Relaxed surfaces of ZnGa5Ta2 (P-4m2)

Miller indices refer to the conventional cell with roughly a = 3.8 Å, c = 8.7 Å. A slab's termination, or an adsorbate's site, needn't be the most stable one. Unless it was free, the lattice is the bulk crystal's, which may come from another functional.

A (001) slab (10 Ga, 4 Ta and 2 Zn atoms), relaxed in r2SCAN with the first 8 atoms held:
16
Lattice="3.7544 0 0 0 3.7544 0 0 0 30.4275" pbc="T T F"
Ga 0 0 11.842
Ga 1.877 1.877 11.842
Ta 0 1.877 13.988
Ga 1.877 0 14.194
Zn 0 0 16.234
Ga 1.877 1.877 16.234
Ga 0 1.877 18.274
Ta 1.877 0 18.48
Ga 1.877 1.877 7.402
Zn 0 0 7.485
Ga 0 1.877 9.453
Ta 1.877 0 9.711
Ga 0 0 20.671
Ga 1.877 1.877 20.667
Ta 0 1.877 22.743
Ga 1.877 0 23.234

A (111) slab (50 Ga, 20 Ta and 10 Zn atoms), relaxed in r2SCAN:
80
Lattice="5.3095 0 0 0 18.3526 0 0 0 27.6062" pbc="T T F"
Zn 3.185 8.206 7.636
Ga 3.472 14.911 7.731
Ga 1.237 17.395 7.651
Ga 1.736 5.832 7.801
Ta 0.806 14.77 8.23
Ga 0.225 3.305 8.449
Ta 4.412 5.779 8.368
Ga 5.094 12.273 8.354
Ga 2.424 12.509 8.642
Ga 2.9 3.436 8.666
Ga 4.121 0.868 8.908
Ga 1.289 9.932 8.891
Ta 1.476 1.028 9.395
Ta 3.923 10.071 9.404
Ga 2.578 16.731 9.919
Zn 5.261 16.84 9.925
Ga 0.044 7.693 10.017
Zn 2.735 7.524 10.102
Ga 4.153 14.35 10.35
Ga 1.24 5.233 10.476
Ta 1.458 14.232 10.746
Ta 3.932 5.076 10.855
Ga 0.005 2.629 11.224
Ga 2.677 2.667 11.248
Ga 0.039 11.774 11.185
Ga 2.679 11.783 11.214
Ta 3.991 0.208 11.757
Ta 1.36 9.352 11.824
Ga 1.334 0.014 11.86
Ga 4.015 9.189 11.931
Ga 0.049 16.016 12.477
Zn 2.719 16.03 12.454
Ga 2.651 6.836 12.581
Zn 0.001 6.854 12.603
Ta 4.062 13.51 13.034
Ta 1.291 4.341 13.109
Ga 1.407 13.671 13.288
Ga 3.956 4.488 13.386
Ga 0.01 1.896 13.802
Ga 2.648 1.896 13.802
Ga 0.03 11.072 13.802
Ga 2.693 11.072 13.802
Ga 3.956 17.657 14.218
Ga 1.407 8.474 14.316
Ta 1.291 17.804 14.495
Ta 4.062 8.635 14.57
Zn 0.001 15.291 15.001
Ga 2.651 15.309 15.023
Ga 0.049 6.129 15.127
Zn 2.719 6.115 15.15
Ga 1.334 3.779 15.744
Ga 4.015 12.956 15.673
Ta 3.991 3.584 15.847
Ta 1.36 12.793 15.78
Ga 2.677 1.125 16.356
Ga 0.005 1.164 16.38
Ga 0.039 10.371 16.419
Ga 2.679 10.362 16.39
Ta 3.932 17.069 16.749
Ta 1.458 7.913 16.858
Ga 1.24 16.912 17.128
Ga 4.153 7.795 17.254
Zn 2.735 14.621 17.502
Ga 0.044 14.452 17.587
Zn 5.261 5.305 17.679
Ga 2.578 5.414 17.685
Ta 1.476 2.765 18.21
Ta 3.923 12.074 18.2
Ga 4.121 2.924 18.696
Ga 1.289 12.213 18.713
Ga 2.9 0.356 18.938
Ga 2.424 9.636 18.962
Ga 0.225 0.487 19.155
Ga 5.094 9.872 19.25
Ta 4.412 16.366 19.236
Ta 0.806 7.375 19.374
Ga 1.736 16.313 19.803
Ga 3.472 7.234 19.873
Ga 1.237 4.75 19.953
Zn 3.185 13.939 19.968

A (110) slab (20 Ga, 8 Ta and 4 Zn atoms), relaxed in r2SCAN with the first 12 atoms held:
32
Lattice="5.3095 0 0 0 8.7839 0 0 0 25.5191" pbc="T T F"
Zn 0 0 11.432
Ga 2.655 0 11.432
Ga 0 4.392 11.432
Ga 2.655 4.392 11.432
Ga 1.327 2.04 12.76
Ta 3.982 2.246 12.76
Ta 1.327 6.538 12.76
Ga 3.982 6.744 12.76
Ga 0 0 14.087
Zn 2.655 0 14.087
Ga 0 4.392 14.087
Ga 2.655 4.392 14.087
Ga 4.61 2.197 7.306
Ta 1.955 2.28 7.762
Ga 2.964 4.579 8.605
Ga 0.283 0.042 8.732
Ga 0.314 4.404 8.722
Zn 2.945 8.674 8.73
Ga 1.519 6.663 9.793
Ga 3.908 2.141 9.962
Ta 4.179 6.535 10.068
Ta 1.278 2.218 10.254
Ta 3.932 6.566 15.265
Ta 1.525 2.249 15.451
Ga 1.253 6.643 15.557
Ga 4.174 2.121 15.726
Zn 0.29 0.11 16.789
Ga 2.969 4.38 16.797
Ga 2.938 8.741 16.787
Ga 0.309 4.205 16.914
Ta 4.61 6.503 17.757
Ga 1.955 6.587 18.213

A (112) slab (25 Ga, 10 Ta and 5 Zn atoms), relaxed in r2SCAN:
40
Lattice="5.3095 0 0 0 10.2639 0 0 0 24.1489" pbc="T T F"
Ga 1.355 1.139 7.179
Ga 1.355 6.494 7.265
Ga 5.26 3.739 7.521
Ga 2.732 3.764 7.523
Zn 2.672 8.914 7.475
Ga 5.204 8.892 7.496
Ta 4.005 6.283 7.646
Ta 4.003 1.2 7.667
Ta 1.325 4.905 9.733
Ga 2.648 7.47 9.745
Ga 3.981 9.898 9.743
Ga 0 2.359 9.795
Ga 2.648 2.352 9.785
Zn 0.014 7.488 9.788
Ta 1.326 10.112 9.794
Ga 3.982 4.995 9.879
Ga 1.323 8.561 11.984
Ga 2.65 1.012 12.074
Ga 5.305 1.012 12.074
Ta 3.976 3.537 12.051
Zn 2.647 6.144 12.074
Ga 5.277 6.144 12.074
Ta 3.976 8.751 12.097
Ga 1.323 3.727 12.165
Ga 3.982 7.293 14.27
Ta 1.326 2.176 14.355
Ga 3.981 2.39 14.406
Zn 0.014 4.8 14.361
Ga 2.648 4.818 14.404
Ta 1.325 7.383 14.416
Ga 0 9.929 14.354
Ga 2.648 9.936 14.364
Ta 4.003 0.824 16.482
Ta 4.005 6.005 16.503
Ga 2.732 8.524 16.626
Ga 5.26 8.549 16.627
Zn 2.672 3.374 16.674
Ga 5.204 3.396 16.653
Ga 1.355 5.794 16.884
Ga 1.355 0.885 16.97

A (113) slab (60 Ga, 24 Ta and 12 Zn atoms), relaxed in r2SCAN:
96
Lattice="5.3095 0 0 0 23.7139 0 0 0 26.7003" pbc="T T F"
Ga 0.09 22.551 7.093
Zn 2.534 22.436 7.221
Ga 1.329 1.107 7.665
Ga 3.982 12.848 7.828
Ta 3.973 0.802 8.138
Ta 1.327 12.66 8.228
Ga 2.717 3.319 8.485
Ga 5.25 3.308 8.472
Ga 0.076 15.144 8.465
Ga 2.597 15.143 8.46
Ga 4.018 17.717 8.631
Ga 1.354 5.891 8.66
Ta 4.003 5.703 9.049
Ta 1.353 17.55 9.032
Zn 2.694 8.195 9.327
Zn 0.037 20.036 9.279
Ga 2.559 20.019 9.319
Ga 5.181 8.193 9.355
Ga 1.345 10.396 9.432
Ga 3.988 22.294 9.534
Ta 4.001 10.861 9.858
Ta 1.328 22.741 9.904
Ga 2.633 1.45 10.439
Ga 5.303 1.452 10.435
Ga 0.007 13.306 10.45
Ga 2.653 13.308 10.453
Ta 1.327 3.961 10.884
Ta 3.989 15.8 10.872
Ga 3.984 4.016 11.017
Ga 1.336 15.885 11.022
Ga 2.646 6.479 11.337
Ga 0.001 18.325 11.335
Zn 0.012 6.492 11.373
Zn 2.678 18.341 11.367
Ga 3.976 8.936 11.736
Ga 1.332 20.754 11.703
Ta 1.321 9.063 11.839
Ta 3.985 20.915 11.843
Ga 0.004 11.518 12.351
Ga 2.64 11.511 12.351
Ga 2.662 23.379 12.358
Ga 5.3 23.379 12.358
Ta 3.977 2.156 12.868
Ta 1.323 14 12.86
Ga 1.325 2.297 12.985
Ga 3.98 14.157 13
Ga 2.648 16.585 13.349
Zn 5.309 16.581 13.349
Zn 2.654 4.724 13.351
Ga 5.303 4.72 13.351
Ga 1.325 7.148 13.7
Ga 3.98 19.008 13.715
Ta 3.978 7.306 13.841
Ta 1.322 19.149 13.833
Ga 2.659 9.787 14.349
Ga 5.295 9.794 14.349
Ga 0.008 21.64 14.343
Ga 2.645 21.64 14.342
Ta 1.33 0.391 14.857
Ta 3.976 12.242 14.861
Ga 3.986 0.551 14.997
Ga 1.322 12.37 14.964
Zn 0.023 2.964 15.334
Zn 2.667 14.813 15.327
Ga 2.656 2.98 15.365
Ga 5.3 14.826 15.364
Ga 3.991 5.42 15.678
Ga 1.33 17.289 15.683
Ta 1.334 5.506 15.829
Ta 3.982 17.344 15.816
Ga 5.307 7.997 16.247
Ga 2.662 7.999 16.25
Ga 2.648 19.853 16.265
Ga 5.288 19.855 16.261
Ta 1.347 10.444 16.842
Ta 3.983 22.278 16.796
Ga 1.333 22.725 17.166
Ga 4 10.909 17.268
Ga 2.526 13.112 17.345
Zn 2.692 1.269 17.421
Ga 5.213 1.286 17.381
Zn 0.039 13.11 17.373
Ta 4.008 3.755 17.668
Ta 1.348 15.602 17.651
Ga 4.009 15.414 18.041
Ga 1.363 3.589 18.069
Ga 2.731 6.161 18.235
Ga 5.251 6.163 18.24
Ga 0.063 17.986 18.215
Ga 2.595 17.998 18.229
Ta 3.982 8.645 18.472
Ta 1.318 20.503 18.562
Ga 1.327 8.457 18.872
Ga 3.984 20.198 19.036
Zn 5.189 22.583 19.48
Ga 2.745 22.468 19.607
